Relaxed surfaces of Lu3Cu4Sn4 (Immm)

Miller indices refer to the conventional cell with roughly a = 4.4 Å, b = 6.9 Å, c = 14.4 Å. A slab's termination, or an adsorbate's site, needn't be the most stable one. Unless it was free, the lattice is the bulk crystal's, which may come from another functional.

A (011) slab (8 Cu, 6 Lu and 8 Sn atoms), relaxed in RPBE with the first 11 atoms held:
22
Lattice="4.4651 0 0 2.2326 8.1388 0 0 0 26.2503" pbc="T T F"
Sn 2.233 1.903 6.369
Lu 2.233 7.924 6.705
Cu 2.233 4.359 7.117
Sn 4.465 5.856 7.301
Lu 4.465 2.9 8.502
Cu 2.233 0.301 8.58
Cu 2.233 5.956 8.956
Sn 4.465 0.159 10.077
Sn 2.233 3.914 10.582
Cu 2.233 1.313 11.006
Lu 4.465 6.256 11.052
Lu 4.466 2.803 12.712
Cu 2.234 7.743 12.7
Sn 2.234 5.168 13.215
Sn 2.235 0.695 13.636
Cu 2.234 3.049 14.77
Cu 4.467 0.593 15.151
Lu 4.467 6.135 15.27
Sn 4.467 3.17 16.43
Cu 2.234 4.663 16.609
Lu 2.234 1.104 17.028
Sn 2.235 7.127 17.372

A (011) slab with O added as an adsorbate (16 Cu, 12 Lu, 1 O and 16 Sn atoms), relaxed in RPBE with the first 22 atoms held:
45
Lattice="2.2326 8.1388 0 -8.9303 0 0 0 0 26.2503" pbc="T T F"
Sn -6.698 1.903 6.369
Sn -2.233 1.903 6.369
Lu -6.698 7.924 6.705
Lu -2.233 7.924 6.705
Cu -6.698 4.359 7.117
Cu -2.233 4.359 7.117
Sn -4.465 5.856 7.301
Sn 0 5.856 7.301
Lu -4.465 2.9 8.502
Lu 0 2.9 8.502
Cu -6.698 0.301 8.58
Cu -2.233 0.301 8.58
Cu -6.698 5.956 8.956
Cu -2.233 5.956 8.956
Sn -4.465 0.159 10.077
Sn 0 0.159 10.077
Sn -6.698 3.914 10.582
Sn -2.233 3.914 10.582
Cu -6.698 1.313 11.006
Cu -2.233 1.313 11.006
Lu -4.465 6.256 11.052
Lu 0 6.256 11.052
Lu -4.435 2.692 12.546
Lu -0.031 2.754 12.64
Cu -6.627 7.581 12.836
Cu -2.28 7.597 12.764
Sn -6.681 5.005 13.285
Sn -2.282 5.024 13.337
Sn -2.211 0.561 13.507
Sn -6.691 0.769 13.559
Cu -2.088 2.723 14.898
Cu -7.017 2.957 14.986
Cu -4.435 0.66 15.1
Cu 0.002 0.912 15.175
Lu -4.588 6.427 15.246
Lu 0.051 6.205 15.263
Sn -4.53 3.386 15.963
Cu -2.243 4.701 16.246
Cu -6.746 4.852 16.582
Sn -0.067 3.192 16.842
Sn -2.261 6.997 17.304
Lu -6.349 1.29 17.389
Lu -2.677 1.288 17.421
Sn -6.741 7.398 17.382
O -4.514 2.157 17.997

A (011) slab with O added as an adsorbate (16 Cu, 12 Lu, 1 O and 16 Sn atoms), relaxed in RPBE with the first 22 atoms held:
45
Lattice="2.2326 8.1388 0 -8.9303 0 0 0 0 26.2503" pbc="T T F"
Sn -6.698 1.903 6.369
Sn -2.233 1.903 6.369
Lu -6.698 7.924 6.705
Lu -2.233 7.924 6.705
Cu -6.698 4.359 7.117
Cu -2.233 4.359 7.117
Sn -4.465 5.856 7.301
Sn 0 5.856 7.301
Lu -4.465 2.9 8.502
Lu 0 2.9 8.502
Cu -6.698 0.301 8.58
Cu -2.233 0.301 8.58
Cu -6.698 5.956 8.956
Cu -2.233 5.956 8.956
Sn -4.465 0.159 10.077
Sn 0 0.159 10.077
Sn -6.698 3.914 10.582
Sn -2.233 3.914 10.582
Cu -6.698 1.313 11.006
Cu -2.233 1.313 11.006
Lu -4.465 6.256 11.052
Lu 0 6.256 11.052
Lu -4.476 2.798 12.702
Lu 0.008 2.828 12.727
Cu -6.688 7.787 12.695
Cu -2.233 7.775 12.73
Sn -6.651 5.219 13.184
Sn -2.29 5.197 13.182
Sn -2.22 0.734 13.63
Sn -6.7 0.703 13.718
Cu -6.672 3.127 14.737
Cu -2.265 3.112 14.75
Lu -0.022 6.093 15.123
Cu -0.055 0.352 15.216
Cu -4.393 0.464 15.227
Lu -4.45 6.128 15.505
Sn 0.005 3.115 16.279
Sn -4.471 3.121 16.4
Cu -6.733 4.606 16.675
Cu -2.19 4.586 16.706
Lu -6.713 1.07 17.017
Lu -2.219 1.142 16.998
O -4.405 7.203 17.303
Sn -1.891 6.978 17.631
Sn 1.882 6.971 17.606

A (011) slab with O2H added as an adsorbate (16 Cu, 1 H, 12 Lu, 2 O and 16 Sn atoms), relaxed in RPBE with the first 22 atoms held:
47
Lattice="2.2326 8.1388 0 -8.9303 0 0 0 0 26.2503" pbc="T T F"
Sn -6.698 1.903 6.369
Sn -2.233 1.903 6.369
Lu -6.698 7.924 6.705
Lu -2.233 7.924 6.705
Cu -6.698 4.359 7.117
Cu -2.233 4.359 7.117
Sn -4.465 5.856 7.301
Sn 0 5.856 7.301
Lu -4.465 2.9 8.502
Lu 0 2.9 8.502
Cu -6.698 0.301 8.58
Cu -2.233 0.301 8.58
Cu -6.698 5.956 8.956
Cu -2.233 5.956 8.956
Sn -4.465 0.159 10.077
Sn 0 0.159 10.077
Sn -6.698 3.914 10.582
Sn -2.233 3.914 10.582
Cu -6.698 1.313 11.006
Cu -2.233 1.313 11.006
Lu -4.465 6.256 11.052
Lu 0 6.256 11.052
Lu -4.478 2.786 12.673
Lu 0.009 2.793 12.662
Cu -6.726 7.677 12.741
Cu -2.193 7.7 12.731
Sn -2.255 5.13 13.193
Sn -6.701 5.106 13.29
Sn -6.696 0.619 13.545
Sn -2.223 0.713 13.619
Cu -6.727 2.853 14.791
Cu -2.205 3.051 14.769
Cu 0.053 0.773 15.131
Cu -4.503 0.647 15.162
Lu -0.099 6.191 15.199
Lu -4.395 6.203 15.251
Sn -4.477 3.184 16.297
Cu -6.7 4.738 16.29
Sn 0.001 3.231 16.378
Cu -2.256 4.685 16.621
Lu -2.233 1.136 17.03
Sn -6.739 7.126 17.204
Sn -2.212 7.16 17.383
Lu -6.745 1.194 17.519
O -7.369 1.275 19.515
O -6.313 2.359 19.485
H -6.852 3.163 19.627

A (011) slab with O2H added as an adsorbate (16 Cu, 1 H, 12 Lu, 2 O and 16 Sn atoms), relaxed in RPBE with the first 22 atoms held:
47
Lattice="2.2326 8.1388 0 -8.9303 0 0 0 0 26.2503" pbc="T T F"
Sn -6.698 1.903 6.369
Sn -2.233 1.903 6.369
Lu -6.698 7.924 6.705
Lu -2.233 7.924 6.705
Cu -6.698 4.359 7.117
Cu -2.233 4.359 7.117
Sn -4.465 5.856 7.301
Sn 0 5.856 7.301
Lu -4.465 2.9 8.502
Lu 0 2.9 8.502
Cu -6.698 0.301 8.58
Cu -2.233 0.301 8.58
Cu -6.698 5.956 8.956
Cu -2.233 5.956 8.956
Sn -4.465 0.159 10.077
Sn 0 0.159 10.077
Sn -6.698 3.914 10.582
Sn -2.233 3.914 10.582
Cu -6.698 1.313 11.006
Cu -2.233 1.313 11.006
Lu -4.465 6.256 11.052
Lu 0 6.256 11.052
Lu -4.437 2.711 12.541
Lu -0.021 2.742 12.575
Cu -6.639 7.615 12.808
Cu -2.296 7.636 12.768
Sn -6.691 5.035 13.245
Sn -2.264 5.062 13.312
Sn -2.227 0.566 13.549
Sn -6.705 0.779 13.599
Cu -1.947 2.814 14.796
Cu -7.097 3.02 14.929
Cu -4.463 0.672 15.124
Cu -0.015 0.899 15.174
Lu -4.597 6.336 15.213
Lu 0.08 6.123 15.253
Sn -4.51 3.268 15.847
Cu -2.291 4.68 16.268
Cu -6.695 4.771 16.63
Sn -0.075 3.233 16.85
Lu -2.444 1.169 17.205
Sn -2.252 7.031 17.19
Lu -6.505 1.241 17.333
Sn -6.725 7.324 17.348
O -5.29 1.84 18.989
O -3.817 1.844 19.092
H -3.707 1.569 20.021

A (011) slab (16 Cu, 12 Lu and 16 Sn atoms), relaxed in RPBE with the first 22 atoms held:
44
Lattice="2.2326 8.1388 0 -8.9303 0 0 0 0 26.2503" pbc="T T F"
Sn -6.698 1.903 6.369
Sn -2.233 1.903 6.369
Lu -6.698 7.924 6.705
Lu -2.233 7.924 6.705
Cu -6.698 4.359 7.117
Cu -2.233 4.359 7.117
Sn -4.465 5.856 7.301
Sn 0 5.856 7.301
Lu -4.465 2.9 8.502
Lu 0 2.9 8.502
Cu -6.698 0.301 8.58
Cu -2.233 0.301 8.58
Cu -6.698 5.956 8.956
Cu -2.233 5.956 8.956
Sn -4.465 0.159 10.077
Sn 0 0.159 10.077
Sn -6.698 3.914 10.582
Sn -2.233 3.914 10.582
Cu -6.698 1.313 11.006
Cu -2.233 1.313 11.006
Lu -4.465 6.256 11.052
Lu 0 6.256 11.052
Lu -4.467 2.801 12.704
Lu -0.003 2.8 12.696
Cu -6.698 7.721 12.712
Cu -2.234 7.719 12.705
Sn -6.705 5.15 13.222
Sn -2.238 5.147 13.22
Sn -6.698 0.684 13.616
Sn -2.234 0.681 13.614
Cu -6.722 3.021 14.764
Cu -2.219 3.02 14.767
Cu -4.467 0.589 15.135
Cu 0 0.636 15.134
Lu -4.471 6.143 15.245
Lu -0.008 6.137 15.248
Sn -4.47 3.159 16.394
Sn -0.005 3.167 16.442
Cu -6.698 4.67 16.559
Cu -2.241 4.665 16.57
Lu -6.699 1.098 17.028
Lu -2.241 1.094 17.025
Sn -6.699 7.135 17.332
Sn -2.237 7.126 17.349
